Relaxed crystal structures

LiEuCu2P2 (P-3m1), relaxed in r2SCAN:
{"group": "P-3m1", "cell": {"a": 3.995, "c": 6.79}, "sites": [["Li", "1a", 0, 0, 0], ["Eu", "1b", 0, 0, 0.5], ["Cu", "2d", "1/3", "2/3", 0.1532], ["P", "2d", "1/3", "2/3", 0.7761]]}

LiCaBe2Si2 (P-3m1), relaxed in r2SCAN:
{"group": "P-3m1", "cell": {"a": 3.943, "c": 6.858}, "sites": [["Li", "1a", 0, 0, 0], ["Ca", "1b", 0, 0, 0.5], ["Be", "2d", "1/3", "2/3", 0.1625], ["Si", "2d", "1/3", "2/3", 0.7905]]}

LiNpCu2P2 (P-3m1), relaxed in r2SCAN:
{"group": "P-3m1", "cell": {"a": 3.986, "c": 6.657}, "sites": [["Li", "1a", 0, 0, 0], ["Np", "1b", 0, 0, 0.5], ["Cu", "2d", "1/3", "2/3", 0.1601], ["P", "2d", "1/3", "2/3", 0.7669]]}

LiYZn2Si2 (P-3m1), relaxed in r2SCAN:
{"group": "P-3m1", "cell": {"a": 4.151, "c": 6.803}, "sites": [["Li", "1a", 0, 0, 0], ["Y", "1b", 0, 0, 0.5], ["Zn", "2d", "1/3", "2/3", 0.1797], ["Si", "2d", "1/3", "2/3", 0.7606]]}

LiThZn2Si2 (P-3m1), relaxed in PBE:
{"group": "P-3m1", "cell": {"a": 4.21, "c": 6.995}, "sites": [["Li", "1a", 0, 0, 0], ["Th", "1b", 0, 0, 0.5], ["Zn", "2d", "1/3", "2/3", 0.1744], ["Si", "2d", "1/3", "2/3", 0.7692]]}

LiCaGa2Ge2 (P-3m1), relaxed in PBE:
{"group": "P-3m1", "cell": {"a": 4.508, "c": 6.76}, "sites": [["Li", "1a", 0, 0, 0], ["Ca", "1b", 0, 0, 0.5], ["Ga", "2d", "1/3", "2/3", 0.1638], ["Ge", "2d", "1/3", "2/3", 0.7657]]}

LiCaAg2P2 (P-3m1), relaxed in r2SCAN:
{"group": "P-3m1", "cell": {"a": 4.259, "c": 6.909}, "sites": [["Li", "1a", 0, 0, 0], ["Ca", "1b", 0, 0, 0.5], ["Ag", "2d", "1/3", "2/3", 0.1677], ["P", "2d", "1/3", "2/3", 0.7546]]}

LiScZn2Si2 (P-3m1), relaxed in PBE:
{"group": "P-3m1", "cell": {"a": 4.14, "c": 6.415}, "sites": [["Li", "1a", 0, 0, 0], ["Sc", "1b", 0, 0, 0.5], ["Zn", "2d", "1/3", "2/3", 0.1955], ["Si", "2d", "1/3", "2/3", 0.745]]}

LiPaCu2P2 (P-3m1), relaxed in r2SCAN:
{"group": "P-3m1", "cell": {"a": 3.941, "c": 6.789}, "sites": [["Li", "1a", 0, 0, 0], ["Pa", "1b", 0, 0, 0.5], ["Cu", "2d", "1/3", "2/3", 0.1746], ["P", "2d", "1/3", "2/3", 0.7685]]}

LiScZn2Ge2 (P-3m1), relaxed in r2SCAN:
{"group": "P-3m1", "cell": {"a": 4.156, "c": 6.573}, "sites": [["Li", "1a", 0, 0, 0], ["Sc", "1b", 0, 0, 0.5], ["Zn", "2d", "1/3", "2/3", 0.1807], ["Ge", "2d", "1/3", "2/3", 0.7404]]}

LiMgCu2P2 (P-3m1), relaxed in PBE:
{"group": "P-3m1", "cell": {"a": 3.976, "c": 6.264}, "sites": [["Li", "1a", 0, 0, 0], ["Mg", "1b", 0, 0, 0.5], ["Cu", "2d", "1/3", "2/3", 0.1804], ["P", "2d", "1/3", "2/3", 0.7604]]}

LiHf2PTe2 (P-3m1), relaxed in r2SCAN:
{"group": "P-3m1", "cell": {"a": 3.885, "c": 10.18}, "sites": [["Li", "1a", 0, 0, 0], ["P", "1b", 0, 0, 0.5], ["Hf", "2d", "1/3", "2/3", 0.3717], ["Te", "2d", "1/3", "2/3", 0.8144]]}

LiYNi2P2 (P-3m1), relaxed in PBE:
{"group": "P-3m1", "cell": {"a": 3.908, "c": 6.36}, "sites": [["Li", "1a", 0, 0, 0], ["Y", "1b", 0, 0, 0.5], ["Ni", "2d", "1/3", "2/3", 0.1619], ["P", "2d", "1/3", "2/3", 0.7845]]}

LiYPt2P2 (P-3m1), relaxed in r2SCAN:
{"group": "P-3m1", "cell": {"a": 4.125, "c": 6.557}, "sites": [["Li", "1a", 0, 0, 0], ["Y", "1b", 0, 0, 0.5], ["Pt", "2d", "1/3", "2/3", 0.1929], ["P", "2d", "1/3", "2/3", 0.7831]]}
